Relaxed structures from a DFT study of an adlayer of atomic H on Ru(10-11)

They can include metastable forms and reference structures, such as a clean host or a free molecule. Learned potentials proposed many of the starting structures, and made any amorphous part.

A slab (H9Ru56), relaxed in rev-vdW-DF2 with the first 28 atoms held:
65
Lattice="9.7555 0 0 -4.8777 9.4871 0 0 0 22.5" pbc="T T F"
Ru 3.493 0 6
Ru 8.371 1.355 6
Ru 3.493 2.711 6
Ru -1.385 4.066 6
Ru 3.493 5.421 6
Ru -1.385 6.777 6
Ru 3.493 8.132 6
Ru 0.866 0 6.343
Ru 5.743 1.355 6.343
Ru 0.866 2.711 6.343
Ru 5.744 4.066 6.343
Ru 0.866 5.421 6.343
Ru 5.744 6.777 6.343
Ru 0.866 8.132 6.343
Ru 7.241 0 8.058
Ru 2.363 1.355 8.058
Ru 7.241 2.711 8.058
Ru 2.363 4.066 8.058
Ru -2.515 5.421 8.058
Ru 2.363 6.777 8.058
Ru -2.515 8.132 8.058
Ru 4.614 0 8.401
Ru -0.264 1.355 8.401
Ru 4.614 2.711 8.401
Ru -0.264 4.066 8.401
Ru 4.614 5.421 8.401
Ru -0.264 6.777 8.401
Ru 4.614 8.132 8.401
Ru 6.085 1.359 10.149
Ru 1.21 2.721 10.139
Ru 6.092 4.069 10.141
Ru 1.214 5.431 10.138
Ru 6.092 6.774 10.14
Ru 1.214 8.138 10.14
Ru -3.668 9.486 10.141
Ru 8.349 0.003 10.489
Ru 3.459 1.361 10.46
Ru 8.348 2.718 10.485
Ru 3.472 4.071 10.464
Ru -1.405 5.428 10.479
Ru 3.474 6.778 10.481
Ru -1.409 8.135 10.462
Ru 5.011 0.007 12.143
Ru 5.01 2.713 12.146
Ru 0.116 1.36 12.17
Ru 0.116 4.068 12.166
Ru 5 5.401 12.157
Ru 0.122 6.806 12.153
Ru 4.991 8.139 12.167
Ru 7.208 1.363 12.417
Ru 7.213 4.01 12.445
Ru 2.333 8.198 12.445
Ru 2.353 2.725 12.465
Ru 2.352 5.437 12.486
Ru -2.524 6.775 12.487
Ru -2.523 9.485 12.465
H 3.641 1.365 12.978
H 3.701 4.107 12.987
H -1.178 8.115 12.983
H 0.645 0.005 13.36
H 0.64 2.721 13.359
H -1.902 5.38 13.411
H 0.677 5.449 13.351
H 2.982 6.837 13.411
H 5.559 6.759 13.352

A slab (H9Ru56), relaxed in rev-vdW-DF2 with the first 28 atoms held:
65
Lattice="9.7555 0 0 -4.8777 9.4871 0 0 0 22.5" pbc="T T F"
Ru 3.493 0 6
Ru 8.371 1.355 6
Ru 3.493 2.711 6
Ru -1.385 4.066 6
Ru 3.493 5.421 6
Ru -1.385 6.777 6
Ru 3.493 8.132 6
Ru 0.866 0 6.343
Ru 5.743 1.355 6.343
Ru 0.866 2.711 6.343
Ru 5.744 4.066 6.343
Ru 0.866 5.421 6.343
Ru 5.744 6.777 6.343
Ru 0.866 8.132 6.343
Ru 7.241 0 8.058
Ru 2.363 1.355 8.058
Ru 7.241 2.711 8.058
Ru 2.363 4.066 8.058
Ru -2.515 5.421 8.058
Ru 2.363 6.777 8.058
Ru -2.515 8.132 8.058
Ru 4.614 0 8.401
Ru -0.264 1.355 8.401
Ru 4.614 2.711 8.401
Ru -0.264 4.066 8.401
Ru 4.614 5.421 8.401
Ru -0.264 6.777 8.401
Ru 4.614 8.132 8.401
Ru 1.219 0.003 10.14
Ru 1.219 2.717 10.142
Ru 1.207 5.425 10.137
Ru 6.089 6.781 10.148
Ru 6.095 1.359 10.164
Ru 6.089 4.07 10.165
Ru 1.211 8.133 10.159
Ru 8.35 0.004 10.498
Ru 3.477 1.364 10.454
Ru 8.352 2.709 10.488
Ru 3.476 4.077 10.466
Ru -1.412 5.421 10.478
Ru 3.469 6.785 10.473
Ru -1.403 8.141 10.47
Ru 0.122 4.066 12.143
Ru 0.088 6.766 12.137
Ru 4.977 0 12.153
Ru 0.116 1.362 12.168
Ru 4.982 2.713 12.17
Ru 4.99 5.441 12.179
Ru 5.008 8.142 12.158
Ru 7.231 1.363 12.445
Ru 7.25 4.076 12.446
Ru -2.515 6.795 12.419
Ru -2.531 9.466 12.442
Ru 2.338 2.722 12.467
Ru 2.317 5.416 12.456
Ru 2.333 8.132 12.467
H 3.796 6.825 12.939
H 3.674 1.325 12.976
H 3.694 4.079 12.959
H 0.656 2.738 13.365
H 6.363 2.727 13.436
H 6.371 5.452 13.438
H 1.388 6.756 13.44
H -4.218 9.481 13.363
H 1.475 9.485 13.439

A slab (H11Ru56), relaxed in rev-vdW-DF2 with the first 28 atoms held:
67
Lattice="9.7555 0 0 -4.8777 9.4871 0 0 0 22.5" pbc="T T F"
Ru 3.493 0 6
Ru 8.371 1.355 6
Ru 3.493 2.711 6
Ru -1.385 4.066 6
Ru 3.493 5.421 6
Ru -1.385 6.777 6
Ru 3.493 8.132 6
Ru 0.866 0 6.343
Ru 5.743 1.355 6.343
Ru 0.866 2.711 6.343
Ru 5.744 4.066 6.343
Ru 0.866 5.421 6.343
Ru 5.744 6.777 6.343
Ru 0.866 8.132 6.343
Ru 7.241 0 8.058
Ru 2.363 1.355 8.058
Ru 7.241 2.711 8.058
Ru 2.363 4.066 8.058
Ru -2.515 5.421 8.058
Ru 2.363 6.777 8.058
Ru -2.515 8.132 8.058
Ru 4.614 0 8.401
Ru -0.264 1.355 8.401
Ru 4.614 2.711 8.401
Ru -0.264 4.066 8.401
Ru 4.614 5.421 8.401
Ru -0.264 6.777 8.401
Ru 4.614 8.132 8.401
Ru 1.203 0.005 10.139
Ru 6.081 1.358 10.138
Ru 1.208 2.72 10.133
Ru 6.089 4.068 10.136
Ru 1.209 5.424 10.134
Ru 6.085 6.772 10.134
Ru 1.202 8.135 10.139
Ru 8.341 0.006 10.486
Ru 3.463 1.365 10.458
Ru 8.345 2.718 10.476
Ru 3.474 4.072 10.48
Ru -1.406 5.423 10.478
Ru 3.467 6.777 10.479
Ru -1.415 8.133 10.458
Ru 5.008 0.004 12.133
Ru 4.995 2.693 12.147
Ru 0.114 6.802 12.144
Ru 0.118 1.352 12.161
Ru 0.116 4.074 12.158
Ru 4.993 5.421 12.159
Ru 4.995 8.144 12.16
Ru 7.213 1.306 12.439
Ru 2.336 8.189 12.44
Ru 2.356 0.006 12.462
Ru 2.355 2.707 12.474
Ru 7.229 4.046 12.491
Ru 2.349 5.451 12.49
Ru -2.523 6.792 12.474
H 3.656 1.375 12.994
H -1.222 8.129 12.993
H 0.669 2.716 13.347
H 5.547 6.785 13.347
H 0.651 0.007 13.358
H 7.851 2.661 13.432
H 5.57 4.04 13.355
H 3.066 4.081 13.39
H -1.81 5.425 13.385
H 0.688 5.459 13.353
H 2.957 6.839 13.443

A slab (H11Ru56), relaxed in rev-vdW-DF2 with the first 28 atoms held:
67
Lattice="9.7555 0 0 -4.8777 9.4871 0 0 0 22.5" pbc="T T F"
Ru 3.493 0 6
Ru 8.371 1.355 6
Ru 3.493 2.711 6
Ru -1.385 4.066 6
Ru 3.493 5.421 6
Ru -1.385 6.777 6
Ru 3.493 8.132 6
Ru 0.866 0 6.343
Ru 5.743 1.355 6.343
Ru 0.866 2.711 6.343
Ru 5.744 4.066 6.343
Ru 0.866 5.421 6.343
Ru 5.744 6.777 6.343
Ru 0.866 8.132 6.343
Ru 7.241 0 8.058
Ru 2.363 1.355 8.058
Ru 7.241 2.711 8.058
Ru 2.363 4.066 8.058
Ru -2.515 5.421 8.058
Ru 2.363 6.777 8.058
Ru -2.515 8.132 8.058
Ru 4.614 0 8.401
Ru -0.264 1.355 8.401
Ru 4.614 2.711 8.401
Ru -0.264 4.066 8.401
Ru 4.614 5.421 8.401
Ru -0.264 6.777 8.401
Ru 4.614 8.132 8.401
Ru 1.217 0.004 10.136
Ru 1.208 2.715 10.134
Ru 6.087 4.069 10.135
Ru 6.096 6.78 10.136
Ru 6.087 1.359 10.156
Ru 1.209 5.423 10.157
Ru 1.214 8.135 10.164
Ru 8.347 0.003 10.492
Ru 3.472 1.364 10.459
Ru 8.343 2.71 10.462
Ru 3.465 4.077 10.464
Ru -1.406 5.423 10.458
Ru 3.469 6.786 10.493
Ru -1.402 8.138 10.459
Ru 4.985 0.005 12.17
Ru 0.131 1.354 12.156
Ru 4.981 2.731 12.17
Ru 0.103 4.056 12.169
Ru 5.011 5.431 12.157
Ru 0.107 6.782 12.168
Ru 4.995 8.135 12.165
Ru 2.352 8.138 12.443
Ru 2.333 0.016 12.46
Ru 7.228 1.364 12.464
Ru 2.328 2.71 12.454
Ru 7.208 4.075 12.455
Ru 2.35 5.425 12.464
Ru -2.544 6.772 12.462
H -1.082 2.667 12.939
H 3.793 4.116 12.937
H 3.682 1.371 12.956
H -1.198 5.42 12.956
H -1.201 8.14 12.962
H 0.651 0.02 13.37
H 6.367 0.008 13.444
H 1.488 6.78 13.444
H 5.532 6.77 13.371
H 6.286 2.734 13.452
H 1.409 4.055 13.451

A slab (H11Ru56), relaxed in rev-vdW-DF2 with the first 28 atoms held:
67
Lattice="9.7555 0 0 -4.8777 9.4871 0 0 0 22.5" pbc="T T F"
Ru 3.493 0 6
Ru 8.371 1.355 6
Ru 3.493 2.711 6
Ru -1.385 4.066 6
Ru 3.493 5.421 6
Ru -1.385 6.777 6
Ru 3.493 8.132 6
Ru 0.866 0 6.343
Ru 5.743 1.355 6.343
Ru 0.866 2.711 6.343
Ru 5.744 4.066 6.343
Ru 0.866 5.421 6.343
Ru 5.744 6.777 6.343
Ru 0.866 8.132 6.343
Ru 7.241 0 8.058
Ru 2.363 1.355 8.058
Ru 7.241 2.711 8.058
Ru 2.363 4.066 8.058
Ru -2.515 5.421 8.058
Ru 2.363 6.777 8.058
Ru -2.515 8.132 8.058
Ru 4.614 0 8.401
Ru -0.264 1.355 8.401
Ru 4.614 2.711 8.401
Ru -0.264 4.066 8.401
Ru 4.614 5.421 8.401
Ru -0.264 6.777 8.401
Ru 4.614 8.132 8.401
Ru 1.203 0.004 10.14
Ru 6.08 1.362 10.143
Ru 1.213 2.717 10.134
Ru 6.087 4.069 10.138
Ru 1.21 5.423 10.143
Ru 6.085 6.776 10.124
Ru 1.201 8.133 10.145
Ru 8.338 0.009 10.497
Ru 3.469 1.366 10.457
Ru 8.349 2.714 10.48
Ru 3.47 4.069 10.478
Ru -1.415 5.422 10.482
Ru 3.469 6.785 10.457
Ru -1.415 8.131 10.459
Ru 4.99 2.711 12.149
Ru 0.117 6.786 12.147
Ru 4.992 0.006 12.16
Ru 0.115 1.352 12.162
Ru 0.121 4.073 12.166
Ru 4.999 5.446 12.152
Ru 5.007 8.118 12.152
Ru 7.222 1.348 12.448
Ru 2.343 8.134 12.44
Ru 2.354 2.699 12.475
Ru 7.223 4.069 12.496
Ru 2.348 5.464 12.476
Ru -2.538 6.795 12.46
Ru -2.541 9.48 12.457
H 3.661 1.351 12.985
H 3.7 6.816 12.993
H -1.232 8.138 12.991
H 0.68 2.71 13.354
H 7.882 2.708 13.434
H 3.033 4.082 13.383
H 5.565 4.068 13.359
H 0.668 5.46 13.36
H -4.225 9.463 13.358
H -1.96 5.446 13.48
H 1.467 9.469 13.451

A slab (H11Ru56), relaxed in rev-vdW-DF2 with the first 28 atoms held:
67
Lattice="9.7555 0 0 -4.8777 9.4871 0 0 0 22.5" pbc="T T F"
Ru 3.493 0 6
Ru 8.371 1.355 6
Ru 3.493 2.711 6
Ru -1.385 4.066 6
Ru 3.493 5.421 6
Ru -1.385 6.777 6
Ru 3.493 8.132 6
Ru 0.866 0 6.343
Ru 5.743 1.355 6.343
Ru 0.866 2.711 6.343
Ru 5.744 4.066 6.343
Ru 0.866 5.421 6.343
Ru 5.744 6.777 6.343
Ru 0.866 8.132 6.343
Ru 7.241 0 8.058
Ru 2.363 1.355 8.058
Ru 7.241 2.711 8.058
Ru 2.363 4.066 8.058
Ru -2.515 5.421 8.058
Ru 2.363 6.777 8.058
Ru -2.515 8.132 8.058
Ru 4.614 0 8.401
Ru -0.264 1.355 8.401
Ru 4.614 2.711 8.401
Ru -0.264 4.066 8.401
Ru 4.614 5.421 8.401
Ru -0.264 6.777 8.401
Ru 4.614 8.132 8.401
Ru 1.213 0.001 10.135
Ru 6.084 1.358 10.149
Ru 6.092 4.067 10.134
Ru 6.096 6.78 10.139
Ru 1.209 2.714 10.152
Ru 1.213 5.422 10.156
Ru 1.213 8.137 10.157
Ru 8.349 0.001 10.469
Ru 3.467 1.361 10.488
Ru 8.346 2.711 10.468
Ru 3.469 4.08 10.458
Ru -1.404 5.42 10.458
Ru 3.466 6.785 10.496
Ru -1.404 8.139 10.451
Ru 4.975 0.005 12.152
Ru 0.131 1.342 12.175
Ru 4.99 2.73 12.152
Ru 0.099 4.071 12.169
Ru 5.014 5.426 12.159
Ru 0.116 6.783 12.168
Ru 5.005 8.128 12.158
Ru -2.532 9.48 12.433
Ru 7.207 1.36 12.482
Ru 2.355 2.716 12.457
Ru 7.208 4.083 12.456
Ru 2.352 5.421 12.462
Ru -2.543 6.785 12.459
Ru 2.348 8.136 12.461
H -1.097 2.686 12.913
H 3.791 4.066 12.945
H 3.796 9.464 12.934
H -1.192 5.425 12.964
H -1.192 8.162 12.972
H 6.287 0.014 13.446
H 1.417 4.06 13.446
H 1.5 6.777 13.45
H 5.536 6.782 13.377
H 1.501 1.344 13.451
H 6.283 2.725 13.452

A slab (H14Ru56), relaxed in rev-vdW-DF2 with the first 28 atoms held:
70
Lattice="9.7555 0 0 -4.8777 9.4871 0 0 0 22.5" pbc="T T F"
Ru 3.493 0 6
Ru 8.371 1.355 6
Ru 3.493 2.711 6
Ru -1.385 4.066 6
Ru 3.493 5.421 6
Ru -1.385 6.777 6
Ru 3.493 8.132 6
Ru 0.866 0 6.343
Ru 5.743 1.355 6.343
Ru 0.866 2.711 6.343
Ru 5.744 4.066 6.343
Ru 0.866 5.421 6.343
Ru 5.744 6.777 6.343
Ru 0.866 8.132 6.343
Ru 7.241 0 8.058
Ru 2.363 1.355 8.058
Ru 7.241 2.711 8.058
Ru 2.363 4.066 8.058
Ru -2.515 5.421 8.058
Ru 2.363 6.777 8.058
Ru -2.515 8.132 8.058
Ru 4.614 0 8.401
Ru -0.264 1.355 8.401
Ru 4.614 2.711 8.401
Ru -0.264 4.066 8.401
Ru 4.614 5.421 8.401
Ru -0.264 6.777 8.401
Ru 4.614 8.132 8.401
Ru 1.198 0.002 10.127
Ru 6.076 1.358 10.127
Ru 1.198 2.713 10.127
Ru 6.076 4.068 10.128
Ru 1.198 5.424 10.127
Ru 6.076 6.779 10.127
Ru 1.198 8.134 10.127
Ru 8.343 0.005 10.473
Ru 3.465 1.36 10.473
Ru 8.343 2.716 10.473
Ru 3.465 4.071 10.473
Ru -1.413 5.426 10.473
Ru 3.465 6.781 10.473
Ru -1.413 8.137 10.473
Ru 4.991 0.004 12.146
Ru 0.113 1.359 12.146
Ru 4.99 2.714 12.146
Ru 0.113 4.069 12.146
Ru 4.991 5.425 12.146
Ru 0.113 6.78 12.145
Ru 4.991 8.136 12.146
Ru 2.356 0.004 12.478
Ru 7.234 1.36 12.478
Ru 2.356 2.715 12.478
Ru 7.234 4.07 12.478
Ru 2.356 5.425 12.479
Ru -2.522 6.781 12.478
Ru 2.356 8.136 12.478
H 0.678 0.008 13.341
H 5.555 1.363 13.34
H 0.677 2.718 13.34
H 5.555 4.073 13.34
H 0.679 5.428 13.341
H 5.555 6.784 13.34
H 0.678 8.14 13.34
H 7.913 0.007 13.431
H 3.036 1.362 13.431
H 7.911 2.717 13.431
H 3.034 4.073 13.431
H -1.841 5.428 13.43
H 3.034 6.784 13.431
H -1.843 8.139 13.431

A slab (H14Ru56), relaxed in rev-vdW-DF2 with the first 28 atoms held:
70
Lattice="9.7555 0 0 -4.8777 9.4871 0 0 0 22.5" pbc="T T F"
Ru 3.493 0 6
Ru 8.371 1.355 6
Ru 3.493 2.711 6
Ru -1.385 4.066 6
Ru 3.493 5.421 6
Ru -1.385 6.777 6
Ru 3.493 8.132 6
Ru 0.866 0 6.343
Ru 5.743 1.355 6.343
Ru 0.866 2.711 6.343
Ru 5.744 4.066 6.343
Ru 0.866 5.421 6.343
Ru 5.744 6.777 6.343
Ru 0.866 8.132 6.343
Ru 7.241 0 8.058
Ru 2.363 1.355 8.058
Ru 7.241 2.711 8.058
Ru 2.363 4.066 8.058
Ru -2.515 5.421 8.058
Ru 2.363 6.777 8.058
Ru -2.515 8.132 8.058
Ru 4.614 0 8.401
Ru -0.264 1.355 8.401
Ru 4.614 2.711 8.401
Ru -0.264 4.066 8.401
Ru 4.614 5.421 8.401
Ru -0.264 6.777 8.401
Ru 4.614 8.132 8.401
Ru 1.212 0.001 10.141
Ru 6.09 1.356 10.141
Ru 1.212 2.712 10.141
Ru 6.09 4.067 10.141
Ru 1.212 5.422 10.141
Ru 6.09 6.778 10.141
Ru 1.212 8.133 10.141
Ru 8.346 0.006 10.461
Ru 3.468 1.361 10.461
Ru 8.346 2.716 10.461
Ru 3.468 4.072 10.461
Ru -1.41 5.427 10.461
Ru 3.468 6.782 10.461
Ru -1.41 8.137 10.461
Ru 4.994 0.002 12.164
Ru 0.117 1.358 12.164
Ru 4.994 2.713 12.164
Ru 0.117 4.068 12.164
Ru 4.995 5.423 12.164
Ru 0.116 6.779 12.164
Ru 4.994 8.134 12.164
Ru 2.34 0.002 12.475
Ru 7.218 1.357 12.476
Ru 2.341 2.713 12.475
Ru 7.219 4.068 12.476
Ru 2.341 5.423 12.476
Ru -2.537 6.778 12.475
Ru 2.341 8.133 12.476
H 8.658 0.001 12.914
H 3.782 1.355 12.914
H -1.096 2.71 12.914
H 3.782 4.066 12.915
H -1.095 5.421 12.914
H 3.781 6.777 12.914
H -1.096 8.132 12.914
H 6.305 0.004 13.456
H 1.428 1.36 13.456
H 6.305 2.714 13.456
H 1.428 4.07 13.456
H 6.306 5.425 13.456
H 1.428 6.78 13.456
H -3.45 8.135 13.456

A slab (H14Ru56), relaxed in rev-vdW-DF2 with the first 28 atoms held:
70
Lattice="9.7555 0 0 -4.8777 9.4871 0 0 0 22.5" pbc="T T F"
Ru 3.493 0 6
Ru 8.371 1.355 6
Ru 3.493 2.711 6
Ru -1.385 4.066 6
Ru 3.493 5.421 6
Ru -1.385 6.777 6
Ru 3.493 8.132 6
Ru 0.866 0 6.343
Ru 5.743 1.355 6.343
Ru 0.866 2.711 6.343
Ru 5.744 4.066 6.343
Ru 0.866 5.421 6.343
Ru 5.744 6.777 6.343
Ru 0.866 8.132 6.343
Ru 7.241 0 8.058
Ru 2.363 1.355 8.058
Ru 7.241 2.711 8.058
Ru 2.363 4.066 8.058
Ru -2.515 5.421 8.058
Ru 2.363 6.777 8.058
Ru -2.515 8.132 8.058
Ru 4.614 0 8.401
Ru -0.264 1.355 8.401
Ru 4.614 2.711 8.401
Ru -0.264 4.066 8.401
Ru 4.614 5.421 8.401
Ru -0.264 6.777 8.401
Ru 4.614 8.132 8.401
Ru 1.198 0.002 10.128
Ru 6.076 1.357 10.128
Ru 1.198 2.713 10.128
Ru 6.076 4.068 10.128
Ru 1.198 5.423 10.128
Ru 6.076 6.779 10.128
Ru 1.198 8.134 10.128
Ru 8.342 0.004 10.472
Ru 3.464 1.36 10.472
Ru 8.342 2.715 10.472
Ru 3.464 4.07 10.472
Ru -1.413 5.426 10.472
Ru 3.464 6.781 10.472
Ru -1.413 8.136 10.472
Ru 4.989 0.003 12.146
Ru 0.111 1.358 12.146
Ru 4.989 2.714 12.146
Ru 0.111 4.069 12.146
Ru 4.989 5.424 12.146
Ru 0.111 6.78 12.146
Ru 4.989 8.135 12.146
Ru 2.355 0.004 12.479
Ru 7.233 1.359 12.479
Ru 2.355 2.715 12.479
Ru 7.233 4.07 12.479
Ru 2.355 5.425 12.479
Ru -2.523 6.78 12.479
Ru 2.355 8.136 12.479
H 0.678 0.007 13.341
H 5.555 1.362 13.341
H 0.678 2.717 13.341
H 5.556 4.073 13.341
H 0.677 5.428 13.341
H 5.556 6.784 13.341
H 0.678 8.139 13.341
H 7.912 0.006 13.43
H 3.034 1.362 13.43
H 7.912 2.717 13.431
H 3.035 4.073 13.43
H -1.843 5.428 13.43
H 3.034 6.783 13.43
H -1.843 8.139 13.43

A slab (H16Ru56), relaxed in rev-vdW-DF2 with the first 28 atoms held:
72
Lattice="9.7555 0 0 -4.8777 9.4871 0 0 0 22.5" pbc="T T F"
Ru 3.493 0 6
Ru 8.371 1.355 6
Ru 3.493 2.711 6
Ru -1.385 4.066 6
Ru 3.493 5.421 6
Ru -1.385 6.777 6
Ru 3.493 8.132 6
Ru 0.866 0 6.343
Ru 5.743 1.355 6.343
Ru 0.866 2.711 6.343
Ru 5.744 4.066 6.343
Ru 0.866 5.421 6.343
Ru 5.744 6.777 6.343
Ru 0.866 8.132 6.343
Ru 7.241 0 8.058
Ru 2.363 1.355 8.058
Ru 7.241 2.711 8.058
Ru 2.363 4.066 8.058
Ru -2.515 5.421 8.058
Ru 2.363 6.777 8.058
Ru -2.515 8.132 8.058
Ru 4.614 0 8.401
Ru -0.264 1.355 8.401
Ru 4.614 2.711 8.401
Ru -0.264 4.066 8.401
Ru 4.614 5.421 8.401
Ru -0.264 6.777 8.401
Ru 4.614 8.132 8.401
Ru 1.201 0.002 10.12
Ru 6.08 1.353 10.119
Ru 1.204 2.716 10.117
Ru 6.084 4.068 10.114
Ru 1.204 5.417 10.116
Ru 6.08 6.782 10.121
Ru 1.201 8.132 10.12
Ru 8.344 0 10.462
Ru 3.463 1.366 10.481
Ru 8.349 2.712 10.462
Ru 3.466 4.069 10.494
Ru -1.407 5.428 10.463
Ru 3.462 6.774 10.483
Ru -1.411 8.14 10.46
Ru 4.985 0.007 12.138
Ru 0.11 1.351 12.137
Ru 0.118 4.069 12.133
Ru 0.11 6.787 12.138
Ru 4.986 8.131 12.138
Ru 5.017 2.716 12.17
Ru 5.018 5.423 12.17
Ru 7.249 1.354 12.469
Ru 7.265 4.07 12.467
Ru -2.503 6.786 12.469
Ru 2.353 8.156 12.477
Ru -2.525 9.472 12.477
Ru 2.335 2.7 12.573
Ru 2.336 5.439 12.574
H 5.553 1.378 13.333
H 0.632 2.693 13.338
H 5.591 4.069 13.337
H 0.633 5.449 13.338
H 5.558 6.762 13.334
H 0.663 8.161 13.327
H -4.212 9.469 13.329
H 7.91 0.014 13.45
H 7.886 2.716 13.448
H 3.826 2.77 13.473
H -1.871 5.428 13.45
H 3.826 5.379 13.474
H -1.846 8.135 13.45
H 2.663 1.311 13.62
H 2.661 6.833 13.62
H 2.452 4.071 13.693

A slab (H16Ru56), relaxed in rev-vdW-DF2 with the first 28 atoms held:
72
Lattice="9.7555 0 0 -4.8777 9.4871 0 0 0 22.5" pbc="T T F"
Ru 3.493 0 6
Ru 8.371 1.355 6
Ru 3.493 2.711 6
Ru -1.385 4.066 6
Ru 3.493 5.421 6
Ru -1.385 6.777 6
Ru 3.493 8.132 6
Ru 0.866 0 6.343
Ru 5.743 1.355 6.343
Ru 0.866 2.711 6.343
Ru 5.744 4.066 6.343
Ru 0.866 5.421 6.343
Ru 5.744 6.777 6.343
Ru 0.866 8.132 6.343
Ru 7.241 0 8.058
Ru 2.363 1.355 8.058
Ru 7.241 2.711 8.058
Ru 2.363 4.066 8.058
Ru -2.515 5.421 8.058
Ru 2.363 6.777 8.058
Ru -2.515 8.132 8.058
Ru 4.614 0 8.401
Ru -0.264 1.355 8.401
Ru 4.614 2.711 8.401
Ru -0.264 4.066 8.401
Ru 4.614 5.421 8.401
Ru -0.264 6.777 8.401
Ru 4.614 8.132 8.401
Ru 1.204 0.01 10.119
Ru 6.082 1.356 10.112
Ru 1.204 2.704 10.119
Ru 6.077 4.069 10.12
Ru 1.206 5.433 10.112
Ru 6.083 6.768 10.112
Ru 1.2 8.131 10.122
Ru 8.342 0 10.482
Ru 3.47 1.359 10.458
Ru 8.342 2.719 10.483
Ru 3.469 4.073 10.464
Ru -1.412 5.416 10.481
Ru 3.466 6.789 10.481
Ru -1.41 8.134 10.465
Ru 0.113 1.359 12.142
Ru 4.988 2.718 12.134
Ru 4.994 5.427 12.139
Ru 0.116 6.778 12.139
Ru 0.111 9.485 12.134
Ru 0.134 4.065 12.166
Ru 5.012 8.139 12.166
Ru 2.376 0.009 12.468
Ru 7.218 1.36 12.479
Ru 2.376 2.709 12.468
Ru 2.363 5.416 12.469
Ru -2.514 6.791 12.47
Ru 7.23 4.067 12.582
Ru 2.354 8.136 12.582
H 5.535 1.361 13.318
H 0.688 2.738 13.334
H 5.516 4.07 13.339
H 0.682 5.38 13.331
H 5.554 6.825 13.33
H 0.639 8.139 13.34
H -4.187 9.468 13.333
H 3.048 1.363 13.432
H -1.034 4.056 13.482
H 3 4.07 13.457
H -1.882 8.142 13.461
H 3.845 8.153 13.483
H 7.524 0.059 13.638
H 7.517 2.665 13.642
H -2.216 5.477 13.622
H 2.658 6.732 13.625

A slab (H16Ru56), relaxed in rev-vdW-DF2 with the first 28 atoms held:
72
Lattice="9.7555 0 0 -4.8777 9.4871 0 0 0 22.5" pbc="T T F"
Ru 3.493 0 6
Ru 8.371 1.355 6
Ru 3.493 2.711 6
Ru -1.385 4.066 6
Ru 3.493 5.421 6
Ru -1.385 6.777 6
Ru 3.493 8.132 6
Ru 0.866 0 6.343
Ru 5.743 1.355 6.343
Ru 0.866 2.711 6.343
Ru 5.744 4.066 6.343
Ru 0.866 5.421 6.343
Ru 5.744 6.777 6.343
Ru 0.866 8.132 6.343
Ru 7.241 0 8.058
Ru 2.363 1.355 8.058
Ru 7.241 2.711 8.058
Ru 2.363 4.066 8.058
Ru -2.515 5.421 8.058
Ru 2.363 6.777 8.058
Ru -2.515 8.132 8.058
Ru 4.614 0 8.401
Ru -0.264 1.355 8.401
Ru 4.614 2.711 8.401
Ru -0.264 4.066 8.401
Ru 4.614 5.421 8.401
Ru -0.264 6.777 8.401
Ru 4.614 8.132 8.401
Ru 6.079 1.366 10.117
Ru 1.204 2.707 10.115
Ru 6.083 4.069 10.117
Ru 1.202 5.423 10.117
Ru 6.088 6.778 10.113
Ru 1.208 8.134 10.12
Ru -3.672 9.486 10.112
Ru 8.344 0.011 10.459
Ru 3.464 1.35 10.482
Ru 8.342 2.721 10.479
Ru 3.472 4.069 10.461
Ru -1.415 5.427 10.498
Ru 3.467 6.779 10.458
Ru -1.402 8.136 10.477
Ru 0.108 1.364 12.141
Ru 4.985 2.707 12.142
Ru 4.992 5.424 12.133
Ru 5.007 8.14 12.125
Ru 0.13 4.073 12.173
Ru 0.129 6.783 12.175
Ru 0.118 9.479 12.175
Ru 2.331 0.001 12.511
Ru 7.232 1.343 12.471
Ru 2.36 2.73 12.468
Ru 2.382 5.425 12.466
Ru -2.559 6.804 12.517
Ru 2.393 8.136 12.473
Ru 7.214 4.05 12.575
H 5.517 1.33 13.333
H 0.663 2.748 13.333
H 5.507 4.053 13.337
H 0.693 5.419 13.335
H 5.487 6.825 13.333
H 0.77 8.133 13.343
H -4.262 9.472 13.335
H -1.104 9.206 13.449
H 7.849 0.004 13.485
H -1.056 4.135 13.481
H 3.016 4.08 13.454
H 2.981 6.782 13.472
H -1.085 6.914 13.463
H 2.722 1.383 13.555
H 7.543 2.661 13.623
H -2.411 5.451 13.646
